Relaxed crystal structures

Cs4CdTe3 (P42/mnm), relaxed in r2SCAN+rVV10:
{"group": "P4_2/mnm", "cell": {"a": 7.747, "c": 25.378}, "sites": [["Cs", "4f", 0.2963, 0.2963, 0], ["Cs", "8j", 0.2014, 0.2014, 0.3628], ["Cs", "4d", 0, 0.5, 0.25], ["Cd", "4e", 0, 0, 0.0783], ["Te", "4g", 0.1947, 0.8053, 0], ["Te", "8j", 0.2074, 0.2074, 0.1481]]}

Tl2Cd3Te4 (Pnma), relaxed in r2SCAN+rVV10:
{"group": "Pnma", "cell": {"a": 14.845, "b": 11.042, "c": 7.327}, "sites": [["Tl", "4b", 0, 0, 0.5], ["Tl", "4c", 0.4683, 0.25, 0.5154], ["Cd", "4c", 0.1996, 0.25, 0.2824], ["Cd", "8d", 0.2566, 0.0961, 0.8494], ["Te", "4c", 0.3673, 0.25, 0.0943], ["Te", "4c", 0.1379, 0.25, 0.6416], ["Te", "8d", 0.1275, 0.0291, 0.1169]]}

MgCd2Sb2 (P42/nmc), relaxed in r2SCAN+rVV10:
{"group": "P4_2/nmc", "origin": 1, "cell": {"a": 9.494, "c": 13.25}, "sites": [["Cd", "8g", 0, 0.2217, 0.1182], ["Cd", "8g", 0, 0.2779, 0.3819], ["Mg", "8g", 0, 0.2496, 0.632], ["Sb", "4c", 0, 0, 0.2595], ["Sb", "4d", 0, 0.5, 0.2397], ["Sb", "8f", 0.2487, 0.2487, 0]]}

Mg2CdSb2 (P42/nmc), relaxed in r2SCAN+rVV10:
{"group": "P4_2/nmc", "origin": 1, "cell": {"a": 9.399, "c": 13.283}, "sites": [["Mg", "8g", 0, 0.2313, 0.1203], ["Cd", "8g", 0, 0.2717, 0.3798], ["Mg", "8g", 0, 0.2449, 0.6285], ["Sb", "4c", 0, 0, 0.2543], ["Sb", "4d", 0, 0.5, 0.2374], ["Sb", "8f", 0.2469, 0.2469, 0]]}

Cs2Cd3Te4 (Pnma), relaxed in r2SCAN+rVV10:
{"group": "Pnma", "cell": {"a": 15.939, "b": 12.104, "c": 7.145}, "sites": [["Cs", "4b", 0, 0, 0.5], ["Cs", "4c", 0.4571, 0.25, 0.5075], ["Cd", "4c", 0.2047, 0.25, 0.2003], ["Cd", "8d", 0.2587, 0.0965, 0.7766], ["Te", "4c", 0.3601, 0.25, 0.0061], ["Te", "4c", 0.1567, 0.25, 0.5736], ["Te", "8d", 0.1393, 0.0392, 0.055]]}

Cs2MgCd2Te4 (Pnma), relaxed in r2SCAN+rVV10:
{"group": "Pnma", "cell": {"a": 16.049, "b": 12.004, "c": 7.125}, "sites": [["Cs", "4b", 0, 0, 0.5], ["Cs", "4c", 0.4556, 0.25, 0.5103], ["Mg", "4c", 0.2061, 0.25, 0.1906], ["Cd", "8d", 0.258, 0.0962, 0.7757], ["Te", "4c", 0.3594, 0.25, 0.0062], ["Te", "4c", 0.1602, 0.25, 0.5628], ["Te", "8d", 0.1395, 0.042, 0.0575]]}

Cs2Cd3Te4 (P2/c), relaxed in r2SCAN+rVV10:
{"group": "P2/c", "cell": {"a": 8.412, "b": 6.711, "c": 13.133, "beta": 112.89}, "sites": [["Cs", "2d", 0.5, 0, 0], ["Cs", "2f", 0.5, 0.5191, 0.25], ["Cd", "2e", 0, 0.2515, 0.25], ["Cd", "4g", 0.0016, 0.7505, 0.021], ["Te", "4g", 0.781, 0.9766, 0.8249], ["Te", "4g", 0.7818, 0.5192, 0.5663]]}

Cs2Cd3Te4 (P42/mcm), relaxed in r2SCAN+rVV10:
{"group": "P4_2/mcm", "cell": {"a": 6.591, "c": 15.499}, "sites": [["Cs", "4j", 0.247, 0.247, 0.5], ["Cd", "2b", 0, 0, 0.25], ["Cd", "4e", 0, 0.5, 0.25], ["Te", "8o", 0.2497, 0.2497, 0.1415]]}
